Relaxed crystal structures

Y6CoBi2 (P-62m), relaxed in r2SCAN:
{"group": "P-62m", "cell": {"a": 8.367, "c": 4.172}, "sites": [["Y", "3f", 0.3973, 0, 0], ["Y", "3g", 0.7646, 0, 0.5], ["Co", "1a", 0, 0, 0], ["Bi", "2d", "1/3", "2/3", 0.5]]}

Y12Fe5C15 (P-62m), relaxed in r2SCAN:
{"group": "P-62m", "cell": {"a": 10.453, "c": 5.063}, "sites": [["Y", "3f", 0.2098, 0, 0], ["Y", "3f", 0.5678, 0, 0], ["Y", "6k", 0.1851, 0.4546, 0.5], ["Fe", "2c", "1/3", "2/3", 0], ["Fe", "3g", 0.8448, 0, 0.5], ["C", "3g", 0.1993, 0, 0.5], ["C", "3g", 0.5474, 0, 0.5], ["C", "3g", 0.6755, 0, 0.5], ["C", "6j", 0.1938, 0.4757, 0]]}

Y2Fe2Si2B (C2/m), relaxed in r2SCAN:
{"group": "C2/m", "cell": {"a": 10.48, "b": 4.038, "c": 6.84, "beta": 129.22}, "sites": [["Y", "4i", 0.4404, 0, 0.1791], ["Fe", "4i", 0.2089, 0, 0.3159], ["Si", "4i", 0.1657, 0, 0.6059], ["B", "2a", 0, 0, 0]]}

YUB8 (Cmmm), relaxed in r2SCAN:
{"group": "Cmmm", "cell": {"a": 10.026, "b": 10.087, "c": 4.005}, "sites": [["Y", "4i", 0, 0.1867, 0], ["U", "4g", 0.3104, 0, 0], ["B", "4h", 0.0885, 0, 0.5], ["B", "4j", 0, 0.413, 0.5], ["B", "8m", 0.25, 0.25, 0.2015], ["B", "8q", 0.1433, 0.321, 0.5], ["B", "8q", 0.1822, 0.1416, 0.5]]}

LiY12Co6 (Im-3), relaxed in r2SCAN:
{"group": "Im-3", "cell": {"a": 9.783}, "sites": [["Li", "2a", 0, 0, 0], ["Y", "24g", 0, 0.1938, 0.3066], ["Co", "12e", 0.1108, 0, 0.5]]}
